Relaxed point defects in GaZn2ClSe3 (P1)

Each is one defect in a periodic cell, named by the atoms that it adds and removes. Nearby atoms may have rearranged, and its site needn't be the most stable one. Unless it was free, the lattice is the bulk crystal's, which may come from another functional.

One Cl vacancy (Cl7Ga8Se24Zn16, charge -1), relaxed in r2SCAN:
55
Lattice="5.5289 -7.8823 -0.0909 5.5572 7.8847 0.0882 0.0148 0.511 15.6427" pbc="T T T"
Cl 6.94 -5.625 0.05
Se 1.432 -1.735 0.018
Ga 5.692 4.182 0.091
Cl 6.964 2.244 0.215
Se 4.226 -3.768 1.908
Se 4.259 0.03 1.923
Se 9.866 0.121 1.874
Zn 8.302 -1.768 2.019
Zn 2.894 2.015 1.99
Zn 8.479 2.054 2.038
Se 4.224 4.061 2.041
Zn 2.619 -1.8 2.162
Zn 5.709 -3.801 3.848
Ga 5.536 0.005 3.983
Se 1.498 2.04 3.978
Se 6.955 2.089 3.972
Se 7.081 -1.847 4.137
Ga 5.543 7.93 4.051
Se 6.811 5.902 4.296
Zn 5.163 3.953 4.413
Cl 4.136 -3.898 5.636
Ga 3.467 2.563 5.763
Se 4.219 0.165 5.958
Se 9.819 0.159 6.021
Ga 8.415 2.085 5.962
Se 7.295 -5.129 7.5
Zn 0.448 0.732 7.776
Se 6.996 2.611 7.768
Cl 7.099 -1.373 7.946
Zn 5.749 0.519 7.851
Cl 1.549 -1.324 7.961
Se 4.373 -3.416 9.616
Zn 8.569 -1.43 9.747
Se 9.896 0.618 9.691
Zn 2.961 -1.473 9.798
Se 4.275 0.566 9.809
Zn 2.87 2.621 9.762
Zn 8.383 2.573 9.832
Se 4.446 4.495 9.761
Zn 5.643 -7.269 11.635
Ga 5.652 -3.487 11.636
Se 7.066 -1.463 11.728
Se 1.495 -1.457 11.781
Zn 5.662 0.585 11.782
Ga 5.675 4.388 11.8
Se 1.598 2.522 11.876
Se 7.14 2.497 11.947
Cl 4.249 0.396 13.644
Cl 9.788 0.396 13.582
Se 4.293 -3.574 13.701
Zn 8.515 -1.549 13.723
Zn 2.956 -1.53 13.767
Se 4.296 4.276 13.828
Ga 5.721 -3.16 15.581
Se 7.008 -1.182 15.605

One Se vacancy (Cl8Ga8Se23Zn16, charge +2), relaxed in r2SCAN:
55
Lattice="5.5289 -7.8823 -0.0909 5.5572 7.8847 0.0882 0.0148 0.511 15.6427" pbc="T T T"
Ga 5.735 -3.62 -0.019
Cl 6.983 -5.547 0.117
Ga 5.751 4.248 0.073
Cl 7.011 2.323 0.201
Se 4.359 0.205 1.791
Se 9.932 0.21 1.797
Se 4.262 -3.66 1.933
Zn 2.747 -1.635 2.013
Zn 8.311 -1.612 1.987
Zn 2.984 2.142 2.002
Zn 8.557 2.142 1.981
Se 4.262 4.217 2.014
Ga 5.565 0.131 3.843
Zn 5.718 -3.62 3.871
Ga 0.006 0.126 3.886
Se 7.049 2.179 3.941
Se 1.504 2.159 3.979
Zn 5.712 4.268 3.958
Se 1.544 -1.695 4.146
Se 7.099 -1.687 4.12
Cl 4.188 -3.804 5.688
Cl 4.208 4.029 5.797
Se 4.261 0.086 5.923
Se 9.779 0.142 5.93
Ga 8.524 2.173 5.927
Ga 2.975 2.123 5.964
Zn 6.16 0.432 7.363
Se 7.02 -5.35 7.671
Zn 0.207 0.495 7.849
Se 7.049 2.572 7.761
Cl 1.599 -1.398 7.873
Cl 7.007 -1.54 7.99
Se 4.373 -3.48 9.656
Zn 2.516 -2.057 9.802
Zn 8.515 -1.557 9.788
Se 9.808 0.466 9.769
Zn 8.399 2.452 9.822
Se 4.409 4.352 9.758
Zn 2.518 2.904 9.882
Zn 5.578 -7.329 11.694
Ga 5.535 -3.546 11.77
Se 7.04 -1.575 11.772
Se 1.405 -1.536 11.819
Se 7.154 2.512 11.941
Ga 5.55 4.306 11.882
Se 1.522 2.466 11.991
Zn 6.034 0.502 12.375
Cl 4.085 0.431 13.45
Cl 9.742 0.378 13.613
Se 4.253 -3.626 13.804
Zn 2.946 -1.602 13.786
Zn 8.545 -1.601 13.782
Se 4.26 4.203 13.913
Se 1.444 -1.116 15.603
Se 6.996 -1.11 15.576

One Se vacancy (Cl8Ga8Se23Zn16, charge -2), loosely relaxed in r2SCAN:
55
Lattice="5.5289 -7.8823 -0.0909 5.5572 7.8847 0.0882 0.0148 0.511 15.6427" pbc="T T T"
Cl 6.913 -5.534 0.023
Ga 5.649 4.231 0.092
Cl 6.962 2.33 0.218
Se 4.273 0.213 1.658
Se 9.815 0.156 1.822
Se 4.205 -3.693 1.894
Zn 2.73 -1.615 1.957
Zn 2.848 2.082 2.002
Se 4.195 4.189 2.043
Zn 8.478 2.115 2.074
Zn 8.153 -1.627 2.155
Ga 5.551 -7.674 3.764
Zn 5.74 -3.727 3.842
Se 1.487 2.115 3.978
Se 7.002 2.107 4.001
Zn 5.741 4.207 3.994
Se 1.526 -1.687 4.08
Se 6.788 -1.621 4.148
Ga 4.907 0.201 4.1
Cl 4.186 -3.897 5.672
Cl 4.288 3.806 5.731
Se 9.803 0.094 5.918
Ga 8.466 2.088 5.966
Ga 3.982 1.418 6.391
Se 1.842 2.341 7.533
Zn 0.347 0.522 7.766
Se 7.15 2.668 7.844
Cl 1.626 -1.459 7.91
Cl 6.983 -1.252 7.959
Zn 5.69 0.71 7.97
Se 4.448 -3.445 9.65
Zn 8.475 -1.481 9.738
Se 9.872 0.518 9.716
Se 4.343 4.429 9.734
Zn 2.995 -1.526 9.779
Zn 2.777 2.505 9.761
Zn 8.471 2.544 9.873
Se 4.271 0.524 9.961
Zn 5.647 -7.31 11.636
Ga 5.656 -3.497 11.696
Se 1.478 -1.505 11.733
Se 7.061 -1.476 11.773
Ga 5.613 4.366 11.761
Zn 5.677 0.576 11.888
Se 1.575 2.488 11.915
Se 7.131 2.512 11.949
Cl 9.769 0.403 13.566
Se 4.261 -3.565 13.709
Zn 2.924 -1.531 13.732
Cl 4.224 0.398 13.7
Zn 8.51 -1.55 13.762
Se 4.275 4.276 13.822
Ga 5.679 -3.104 15.592
Se 1.39 -1.17 15.569
Se 7.005 -1.156 15.62

One Zn vacancy (Cl8Ga8Se24Zn15, charge -2), loosely relaxed in r2SCAN:
55
Lattice="5.5289 -7.8823 -0.0909 5.5572 7.8847 0.0882 0.0148 0.511 15.6427" pbc="T T T"
Cl 6.988 -5.583 0.113
Se 7.074 -1.7 0.076
Ga 5.719 4.218 0.102
Cl 7.02 2.309 0.21
Se 9.876 0.137 1.842
Se 4.341 0.21 1.84
Se 4.243 -3.682 1.899
Zn 2.758 -1.647 2.012
Zn 8.595 2.073 2.018
Zn 3.04 2.213 1.994
Se 4.226 4.303 1.967
Zn 5.7 -3.561 3.847
Ga 11.075 0.133 3.813
Ga 5.571 0.052 3.899
Zn 5.682 4.247 3.858
Se 7.014 2.149 3.954
Se 1.488 2.187 3.958
Se 1.526 -1.715 4.131
Se 7.052 -1.702 4.195
Cl 4.127 -3.896 5.673
Cl 4.2 4.033 5.765
Se 9.821 0.122 5.93
Se 4.218 0.161 5.944
Ga 8.448 2.072 5.947
Ga 2.904 2.145 5.958
Se 7.017 -5.28 7.705
Zn 0.23 0.538 7.847
Zn 5.758 0.5 7.846
Se 7.034 2.55 7.78
Cl 1.518 -1.413 7.949
Cl 7.067 -1.424 7.96
Se 4.361 -3.491 9.659
Zn 2.94 -1.548 9.788
Zn 8.484 -1.548 9.794
Se 4.26 0.494 9.79
Se 9.811 0.493 9.781
Zn 8.37 2.499 9.847
Se 4.395 4.401 9.762
Zn 2.837 2.517 9.854
Zn 5.632 -7.357 11.689
Ga 5.615 -3.546 11.704
Se 1.491 -1.531 11.765
Se 7.031 -1.536 11.766
Zn 5.654 0.517 11.78
Ga 5.633 4.334 11.817
Se 1.562 2.45 11.941
Se 7.108 2.445 11.942
Cl 4.216 0.375 13.598
Cl 9.759 0.368 13.583
Se 4.299 -3.623 13.752
Zn 2.974 -1.588 13.764
Zn 8.441 -1.573 13.83
Se 4.301 4.274 13.839
Ga 5.799 -3.069 15.592
Se 1.464 -1.161 15.594

One Ga vacancy (Cl8Ga7Se24Zn16, charge -3), loosely relaxed in r2SCAN:
55
Lattice="5.5289 -7.8823 -0.0909 5.5572 7.8847 0.0882 0.0148 0.511 15.6427" pbc="T T T"
Ga 5.72 -3.654 -0.028
Cl 7.015 -5.544 0.141
Ga 5.722 4.243 0.081
Cl 7.035 2.338 0.197
Se 4.399 0.222 1.829
Se 9.892 0.21 1.831
Se 4.263 -3.679 1.92
Zn 8.342 -1.681 2.031
Zn 2.802 -1.602 2.017
Se 4.3 4.169 2.028
Zn 8.511 2.133 2.086
Zn 2.931 2.093 2.201
Ga 5.606 -7.638 3.82
Zn 5.779 -3.744 3.884
Ga 5.473 0.048 4.033
Se 7.01 2.157 3.984
Se 1.548 -1.674 4.073
Se 7.092 -1.742 4.089
Se 1.544 2.141 4.136
Zn 5.659 4.303 4.136
Cl 4.127 -3.84 5.627
Cl 4.215 4.213 5.759
Se 4.193 0.144 5.924
Se 9.807 0.112 5.931
Ga 8.493 2.091 5.964
Se 7.042 -5.27 7.663
Zn 5.704 0.478 7.701
Zn 0.337 0.643 7.84
Se 7.045 2.538 7.771
Cl 7.08 -1.438 7.949
Cl 1.462 -1.461 7.991
Se 4.342 -3.493 9.675
Zn 8.5 -1.571 9.747
Zn 2.949 -1.526 9.749
Se 4.252 0.507 9.753
Se 9.802 0.466 9.775
Zn 2.673 2.485 9.757
Zn 8.379 2.468 9.817
Se 4.353 4.347 9.777
Zn 5.616 -7.335 11.653
Ga 5.622 -3.569 11.679
Se 7.023 -1.539 11.748
Zn 5.637 0.53 11.693
Se 1.475 -1.523 11.756
Ga 5.634 4.326 11.761
Se 7.108 2.441 11.94
Se 1.555 2.441 12.005
Cl 4.251 0.365 13.597
Cl 9.757 0.36 13.616
Zn 2.953 -1.558 13.715
Zn 8.49 -1.585 13.716
Se 4.285 -3.596 13.753
Se 4.317 4.274 13.844
Se 1.484 -1.158 15.601
Se 7.026 -1.168 15.603

One interstitial Cl atom (Cl9Ga8Se24Zn16, charge +1), loosely relaxed in r2SCAN:
57
Lattice="5.5289 -7.8823 -0.0909 5.5572 7.8847 0.0882 0.0148 0.511 15.6427" pbc="T T T"
Cl 6.955 -5.63 0.087
Cl 6.964 2.26 0.179
Se 9.856 0.124 1.736
Se 4.342 0.129 1.802
Se 4.235 -3.75 1.872
Zn 3.011 2.1 1.902
Zn 8.512 2.085 1.926
Se 4.253 4.174 1.943
Zn 2.74 -1.723 1.957
Zn 8.227 -1.725 1.964
Ga 0.137 0.12 3.653
Zn 5.649 -3.704 3.818
Ga 5.467 0.028 3.899
Se 1.548 2.138 3.909
Se 6.997 2.067 3.901
Zn 5.672 4.179 3.879
Se 1.512 -1.77 4.096
Se 7.027 -1.782 4.092
Cl 4.127 -3.905 5.656
Cl 4.286 3.673 5.724
Se 10.192 0.627 5.928
Se 4.229 -0.067 5.964
Ga 2.891 1.889 6.018
Ga 8.249 2.198 5.973
Cl 9.581 -1.386 6.248
Se 7.09 -5.261 7.726
Zn 5.722 0.416 7.932
Se 6.963 2.5 7.862
Cl 1.573 -1.428 7.957
Cl 6.918 -1.539 8.052
Zn 0.504 0.546 8.282
Se 4.384 -3.55 9.641
Se 4.434 4.366 9.742
Zn 2.978 -1.62 9.836
Zn 8.474 -1.638 9.792
Se 9.776 0.435 9.814
Se 4.234 0.456 9.839
Zn 2.892 2.511 9.94
Zn 8.392 2.48 9.914
Ga 5.631 -3.597 11.685
Se 1.48 -1.557 11.766
Se 7.019 -1.57 11.761
Zn 0.096 0.497 11.815
Zn 5.655 0.498 11.802
Ga 5.663 4.294 11.79
Se 1.567 2.408 11.977
Se 7.118 2.407 11.983
Cl 9.766 0.345 13.641
Cl 4.233 0.354 13.639
Se 4.253 -3.666 13.718
Zn 2.988 -1.585 13.708
Zn 8.513 -1.599 13.708
Se 4.271 4.216 13.811
Ga 5.725 -3.175 15.527
Se 1.458 -1.181 15.565
Se 6.977 -1.187 15.556
Ga 5.748 4.727 15.61

One interstitial Cl atom (Cl9Ga8Se24Zn16, charge -1), loosely relaxed in r2SCAN:
57
Lattice="5.5289 -7.8823 -0.0909 5.5572 7.8847 0.0882 0.0148 0.511 15.6427" pbc="T T T"
Cl 6.951 -5.517 0.154
Cl 6.969 2.383 0.218
Se 9.828 0.295 1.69
Se 4.325 0.271 1.844
Se 4.234 -3.591 1.947
Zn 8.232 -1.55 1.926
Zn 2.955 2.214 2.036
Zn 8.487 2.237 2.003
Se 4.203 4.303 1.96
Zn 2.699 -1.565 2.054
Ga 10.928 0.282 3.805
Se 6.938 -5.683 3.856
Zn 5.682 -3.542 3.914
Ga 5.566 0.237 3.901
Se 6.961 2.329 3.922
Zn 5.596 4.356 3.925
Se 1.373 -1.571 4.123
Se 7.098 -1.617 4.078
Cl 3.969 3.812 5.539
Cl 4.105 -3.554 5.666
Se 9.664 0.496 5.797
Se 4.319 0.099 5.926
Ga 2.8 1.92 6.009
Ga 8.393 2.42 5.967
Cl 4.742 5.933 7.498
Se 6.949 -5.567 7.761
Se 6.986 2.674 7.84
Cl 6.945 -1.47 7.929
Cl 2.16 -1.372 7.892
Zn 0.219 0.09 7.882
Zn 5.818 0.544 7.921
Zn 8.743 -1.69 9.416
Se 4.462 -3.612 9.729
Se 9.792 0.456 9.832
Zn 3.136 -1.637 9.915
Se 4.374 0.439 9.896
Zn 8.381 2.474 9.902
Zn 2.756 2.286 9.96
Se 4.345 4.107 9.993
Ga 5.719 -3.632 11.747
Se 7.131 -1.644 11.655
Se 1.472 -1.625 11.752
Zn 0.069 0.445 11.808
Zn 5.806 0.423 11.831
Ga 5.677 4.177 11.915
Se 1.566 2.304 12.089
Se 7.223 2.367 12.067
Cl 4.274 0.322 13.615
Zn 2.969 -1.579 13.698
Zn 8.481 -1.628 13.661
Cl 9.791 0.279 13.681
Se 4.285 -3.635 13.764
Se 4.286 4.213 13.918
Se 6.969 -1.115 15.521
Ga 5.69 -3.077 15.597
Se 1.488 -1.109 15.593
Ga 5.728 4.831 15.686

One interstitial Se atom (Cl8Ga8Se25Zn16, charge -2), loosely relaxed in r2SCAN:
57
Lattice="5.5289 -7.8823 -0.0909 5.5572 7.8847 0.0882 0.0148 0.511 15.6427" pbc="T T T"
Cl 7.009 2.437 0.13
Cl 6.978 -5.497 0.201
Se 9.69 0.199 1.726
Se 4.371 4.403 1.729
Zn 8.197 -1.727 1.828
Se 4.336 0.349 1.822
Se 4.178 -3.616 1.86
Zn 2.736 -1.529 1.874
Zn 8.437 2.204 2.005
Zn 3.195 2.358 2.469
Se 6.618 -5.968 3.849
Ga 10.827 -0.038 3.814
Zn 5.616 -3.733 3.856
Se 1.5 -1.66 3.941
Ga 5.52 0.128 3.888
Se 6.996 -1.756 3.988
Se 7.017 2.183 4.008
Se 3.593 3.596 4.556
Zn 5.837 4.307 4.78
Cl 4.091 -3.879 5.692
Se 4.239 -0.042 5.924
Ga 2.774 1.901 5.89
Se 9.68 -0.022 5.967
Ga 8.483 2.006 5.961
Cl 5.197 5 6.818
Se 6.984 -5.409 7.682
Zn 0.228 0.393 7.816
Zn 5.783 0.372 7.805
Se 7.076 2.398 7.817
Cl 7.036 -1.6 7.911
Cl 1.872 -1.243 7.963
Se 4.407 -3.601 9.636
Zn 8.501 -1.699 9.707
Se 9.817 0.347 9.758
Se 4.356 0.442 9.796
Zn 2.81 2.37 9.823
Zn 8.422 2.385 9.845
Se 4.379 4.24 9.771
Zn 3.084 -1.609 9.855
Ga 5.633 -3.659 11.677
Se 1.503 -1.619 11.707
Se 7.036 -1.638 11.684
Zn 0.117 0.424 11.737
Zn 5.759 0.479 11.736
Ga 5.653 4.231 11.751
Se 1.569 2.34 11.945
Se 7.185 2.393 11.954
Cl 9.743 0.289 13.55
Cl 4.266 0.376 13.506
Zn 3.041 -1.585 13.638
Se 4.267 -3.673 13.698
Zn 8.46 -1.658 13.691
Se 4.312 4.225 13.747
Se 1.537 -1.013 15.414
Se 6.872 -1.142 15.451
Ga 5.767 4.913 15.52
Ga 5.71 -3.191 15.568

One interstitial Zn atom (Cl8Ga8Se24Zn17, charge +2), loosely relaxed in r2SCAN:
57
Lattice="5.5289 -7.8823 -0.0909 5.5572 7.8847 0.0882 0.0148 0.511 15.6427" pbc="T T T"
Cl 6.978 -5.526 0.111
Cl 6.971 2.361 0.188
Se 4.35 0.25 1.777
Se 9.894 0.258 1.779
Se 4.238 -3.622 1.895
Zn 8.522 2.196 1.941
Zn 2.738 -1.591 1.957
Zn 8.256 -1.567 1.966
Zn 2.979 2.185 1.973
Se 4.232 4.275 1.998
Ga 5.524 -7.67 3.756
Zn 5.662 -3.542 3.843
Ga 5.52 0.165 3.846
Se 7.019 -5.623 3.869
Se 6.988 2.232 3.921
Zn 5.738 4.366 3.861
Se 1.538 -1.611 4.113
Se 7.072 -1.639 4.12
Cl 4.119 -3.794 5.682
Se 4.222 0.151 5.908
Se 9.736 0.177 5.875
Ga 8.454 2.186 5.859
Cl 4.289 4.094 5.923
Ga 2.858 2.088 5.995
Zn 5.628 -7.303 7.721
Se 6.967 -5.301 7.699
Cl 1.4 -1.559 7.869
Cl 7.067 -1.452 7.87
Zn 5.693 0.396 7.853
Se 7.117 2.418 7.861
Zn 5.686 4.36 7.948
Se 4.416 -3.511 9.642
Zn 8.368 -1.466 9.772
Se 4.218 0.464 9.768
Se 9.819 0.458 9.801
Zn 2.997 -1.619 9.892
Zn 2.708 2.383 9.871
Se 4.244 4.377 9.868
Zn 8.486 2.504 10.021
Zn 5.632 -7.339 11.73
Ga 5.624 -3.549 11.733
Se 1.471 -1.528 11.762
Se 6.997 -1.512 11.764
Zn 5.601 0.526 11.79
Ga 5.687 4.335 11.896
Se 1.568 2.449 11.994
Se 7.092 2.425 11.982
Cl 4.187 0.415 13.601
Cl 9.751 0.426 13.608
Zn 8.504 -1.51 13.735
Se 4.263 -3.609 13.756
Zn 2.979 -1.547 13.759
Se 4.255 4.291 13.852
Ga 5.743 -3.082 15.575
Se 1.431 -1.084 15.569
Se 6.974 -1.077 15.564
Ga 5.742 4.808 15.674

One interstitial Ga atom (Cl8Ga9Se24Zn16, charge +3), relaxed in r2SCAN:
57
Lattice="5.5289 -7.8823 -0.0909 5.5572 7.8847 0.0882 0.0148 0.511 15.6427" pbc="T T T"
Cl 6.85 -5.881 0.032
Se 1.574 -1.793 0.001
Ga 0.063 0.062 0.061
Cl 6.994 2.338 0.13
Se 4.439 0.131 1.825
Se 4.256 -3.717 1.924
Zn 8.131 -1.873 2.03
Se 9.74 0.152 1.997
Zn 8.38 2.227 1.996
Se 4.231 4.125 2.011
Zn 3.047 2 2.13
Zn 2.849 -1.648 2.202
Zn 5.686 -3.662 3.955
Ga 5.553 0.099 3.975
Se 1.509 2.144 3.997
Se 7.033 2.125 4
Zn 5.668 4.183 4.032
Ga 0.113 0.124 4.094
Se 1.531 -1.782 4.2
Se 7.094 -1.748 4.187
Cl 4.148 -3.836 5.677
Cl 4.145 4.038 5.772
Se 4.256 0.085 5.99
Se 9.772 0.097 5.987
Ga 2.968 2.084 6.088
Ga 8.488 2.118 6.06
Se 6.989 -5.251 7.697
Se 6.998 2.637 7.78
Cl 1.522 -1.401 7.899
Cl 7.099 -1.397 7.908
Zn 0.275 0.532 7.92
Zn 5.827 0.527 7.919
Se 4.392 -3.445 9.569
Zn 2.976 -1.51 9.693
Zn 8.517 -1.534 9.73
Se 4.424 4.44 9.67
Se 4.253 0.544 9.783
Se 9.764 0.557 9.781
Zn 2.867 2.579 9.819
Zn 8.363 2.597 9.83
Zn 0.293 0.664 11.502
Ga 5.644 -3.49 11.578
Se 1.458 -1.469 11.684
Se 7.023 -1.445 11.708
Zn 5.652 0.639 11.732
Ga 5.661 4.351 11.688
Se 7.148 2.512 11.959
Se 1.627 2.56 11.961
Zn 3.062 -1.438 13.451
Se 4.197 -3.583 13.644
Cl 4.262 0.455 13.648
Zn 8.357 -1.724 13.675
Se 4.273 4.255 13.768
Cl 9.895 0.524 13.863
Ga 5.507 -2.98 15.492
Se 6.985 -1.17 15.575
Ga 5.619 4.667 15.651

One interstitial Ga atom (Cl8Ga9Se24Zn16, charge +1), relaxed in r2SCAN:
57
Lattice="5.5289 -7.8823 -0.0909 5.5572 7.8847 0.0882 0.0148 0.511 15.6427" pbc="T T T"
Cl 6.947 -5.599 0.086
Cl 6.972 2.292 0.183
Se 9.853 0.125 1.809
Se 4.319 0.155 1.831
Se 4.226 -3.722 1.901
Se 4.218 4.152 1.911
Zn 2.722 -1.697 2.02
Zn 8.238 -1.701 1.997
Zn 2.924 2.082 1.978
Zn 8.512 2.089 1.956
Zn 5.693 4.171 3.805
Zn 5.652 -3.691 3.861
Ga 10.998 0.042 3.891
Ga 5.502 0.07 3.898
Se 1.376 2.044 3.925
Se 7.009 2.097 3.937
Se 1.468 -1.785 4.144
Se 7.037 -1.759 4.132
Cl 3.916 3.845 5.396
Cl 4.124 -3.878 5.67
Ga 2.78 1.918 5.94
Se 4.242 0.047 5.962
Se 9.767 0.119 5.995
Ga 8.429 2.101 5.951
Ga 5.571 5.051 7.359
Se 7.023 -5.183 7.661
Zn 5.686 -7.161 7.829
Se 7.044 2.559 7.819
Cl 7.08 -1.383 7.933
Zn 5.733 0.5 7.904
Cl 1.772 -1.053 8.082
Se 4.416 -3.421 9.661
Zn 8.428 -1.45 9.819
Se 9.784 0.562 9.829
Zn 2.796 2.521 9.846
Se 4.342 4.473 9.836
Se 4.33 0.608 9.875
Zn 8.415 2.608 9.938
Zn 3.1 -1.462 10.008
Zn 5.627 -7.271 11.729
Ga 5.647 -3.5 11.72
Se 7.014 -1.457 11.795
Se 1.484 -1.445 11.812
Ga 5.685 4.406 11.848
Zn 5.691 0.633 11.878
Se 1.587 2.503 11.959
Se 7.155 2.542 12.007
Cl 9.765 0.43 13.646
Se 4.26 -3.588 13.737
Cl 4.228 0.446 13.671
Zn 2.992 -1.508 13.777
Zn 8.515 -1.515 13.75
Se 4.263 4.29 13.815
Ga 5.723 -3.141 15.574
Se 1.444 -1.151 15.615
Se 6.971 -1.15 15.594
Ga 5.743 4.744 15.631

Cl in place of one Se atom (Cl9Ga8Se23Zn16, charge +1), relaxed in r2SCAN:
56
Lattice="5.5289 -7.8823 -0.0909 5.5572 7.8847 0.0882 0.0148 0.511 15.6427" pbc="T T T"
Cl 6.966 -5.564 0.115
Cl 6.985 2.319 0.199
Se 4.342 0.19 1.834
Se 9.885 0.203 1.809
Se 4.241 -3.681 1.912
Zn 2.728 -1.657 2.011
Zn 8.279 -1.648 1.982
Zn 2.97 2.134 1.972
Zn 8.502 2.14 1.989
Se 4.253 4.201 1.998
Zn 5.65 -3.609 3.877
Ga 5.549 0.117 3.894
Ga 11.06 0.097 3.878
Zn 5.68 4.236 3.95
Se 1.448 2.15 3.952
Se 7.022 2.161 3.976
Se 7.08 -1.715 4.123
Se 1.511 -1.725 4.151
Cl 4.213 -3.887 5.734
Ga 2.959 2.02 5.831
Cl 4.094 3.967 5.797
Se 9.757 0.122 5.918
Se 4.268 0.072 5.959
Ga 8.444 2.124 6.012
Cl 1.642 2.264 7.687
Se 7.011 2.618 7.798
Cl 1.571 -1.455 7.908
Cl 7.076 -1.411 7.931
Zn 0.113 0.278 7.878
Zn 5.816 0.532 7.903
Se 4.416 -3.474 9.625
Se 4.393 4.433 9.73
Zn 2.961 -1.565 9.804
Zn 8.466 -1.519 9.796
Se 4.263 0.497 9.793
Se 9.806 0.532 9.796
Zn 8.378 2.574 9.859
Zn 3.029 2.536 10.202
Zn 5.632 -7.353 11.704
Ga 5.601 -3.503 11.701
Se 1.495 -1.502 11.758
Se 7.027 -1.504 11.765
Zn 5.669 0.557 11.791
Ga 5.662 4.367 11.79
Se 7.122 2.48 11.949
Se 1.517 2.474 12.029
Cl 4.227 0.416 13.613
Cl 9.764 0.402 13.616
Zn 2.977 -1.526 13.741
Zn 8.517 -1.542 13.734
Se 4.259 -3.597 13.753
Se 4.298 4.285 13.83
Ga 5.734 -3.108 15.577
Se 1.455 -1.124 15.599
Se 6.993 -1.121 15.585
Ga 5.758 4.77 15.668

Se in place of one Cl atom (Cl7Ga8Se25Zn16, charge -1), relaxed in r2SCAN:
56
Lattice="5.5289 -7.8823 -0.0909 5.5572 7.8847 0.0882 0.0148 0.511 15.6427" pbc="T T T"
Ga 5.73 4.248 0.047
Cl 6.994 -5.559 0.115
Cl 7.021 2.324 0.195
Se 4.359 0.218 1.808
Se 9.898 0.193 1.831
Se 4.258 -3.684 1.907
Zn 8.322 -1.684 2.03
Zn 2.759 -1.635 1.976
Zn 8.516 2.127 2.028
Zn 2.973 2.154 2.045
Se 4.315 4.191 2.03
Zn 5.709 -3.669 3.875
Ga 0.045 0.128 3.902
Ga 5.521 0.143 3.915
Se 1.493 2.146 3.996
Se 7.023 2.174 3.968
Se 1.567 -1.713 4.079
Se 7.046 -1.699 4.121
Zn 5.615 4.264 4.177
Cl 4.153 -3.877 5.659
Se 4.218 0.142 5.943
Se 9.798 0.1 5.926
Ga 8.464 2.072 5.976
Ga 3.052 2.277 6.043
Se 4.119 4.314 5.964
Se 6.976 -5.38 7.71
Zn 5.768 0.504 7.84
Se 7.048 2.558 7.787
Cl 1.529 -1.493 7.93
Cl 7.048 -1.435 7.931
Zn 0.25 0.444 7.87
Se 4.374 -3.499 9.656
Se 4.383 4.371 9.74
Zn 2.951 -1.557 9.766
Zn 8.479 -1.577 9.757
Se 4.256 0.491 9.775
Se 9.8 0.459 9.782
Zn 2.797 2.501 9.833
Zn 8.393 2.486 9.843
Zn 5.637 -7.35 11.666
Ga 5.625 -3.56 11.687
Se 1.482 -1.533 11.741
Se 7.029 -1.537 11.749
Zn 5.656 0.533 11.743
Ga 5.633 4.324 11.773
Se 7.115 2.447 11.938
Se 1.57 2.445 11.959
Cl 4.242 0.367 13.598
Cl 9.772 0.378 13.604
Se 4.284 -3.618 13.745
Zn 2.967 -1.568 13.707
Zn 8.513 -1.566 13.721
Se 4.3 4.268 13.837
Ga 5.739 -3.127 15.589
Se 7.03 -1.157 15.606
Se 1.47 -1.144 15.567

Se in place of one Zn atom (Cl8Ga8Se25Zn15, charge +2), loosely relaxed in r2SCAN:
56
Lattice="5.5289 -7.8823 -0.0909 5.5572 7.8847 0.0882 0.0148 0.511 15.6427" pbc="T T T"
Ga 5.776 -3.653 0.034
Cl 7.022 -5.573 0.114
Ga 5.775 4.231 0.068
Cl 7.02 2.315 0.177
Se 4.372 0.198 1.823
Se 9.901 0.205 1.788
Se 4.246 -3.679 1.933
Zn 2.75 -1.623 2.006
Zn 8.286 -1.618 2.031
Zn 2.995 2.127 2.029
Zn 8.518 2.127 2.009
Se 4.254 4.214 1.981
Zn 5.662 -3.631 3.912
Ga 5.532 0.122 3.91
Ga 11.063 0.136 3.876
Se 6.979 2.184 3.943
Se 1.469 2.165 3.973
Zn 5.66 4.277 3.958
Se 1.512 -1.697 4.1
Se 7.061 -1.709 4.15
Cl 4.121 -3.837 5.715
Cl 4.162 4.031 5.788
Se 9.69 0.146 5.874
Ga 8.417 2.141 5.933
Se 4.205 0.099 5.957
Ga 2.918 2.121 5.966
Zn 5.703 -7.367 7.631
Se 6.988 -5.321 7.69
Cl 6.744 6.383 7.659
Zn 5.826 0.446 7.76
Se 6.978 2.568 7.784
Cl 7.037 -1.5 7.954
Zn 8.514 -1.571 9.729
Se 9.831 0.49 9.736
Se 4.426 4.355 9.708
Se 4.407 -3.491 9.809
Se 2.952 -1.585 9.773
Zn 8.279 2.377 9.816
Zn 2.755 2.569 9.827
Se 4.327 0.485 9.884
Zn 5.607 -7.259 11.634
Se 1.568 -1.537 11.829
Se 7.111 -1.522 11.772
Ga 5.609 4.241 11.77
Ga 5.744 -3.51 11.913
Zn 5.74 0.488 11.948
Se 7.156 2.436 11.965
Se 1.615 2.453 11.969
Cl 9.856 0.382 13.588
Cl 4.239 0.428 13.666
Se 4.304 -3.654 13.825
Zn 8.557 -1.531 13.797
Se 4.34 4.307 13.824
Zn 3.115 -1.562 13.909
Se 1.455 -1.123 15.579
Se 7.01 -1.127 15.604
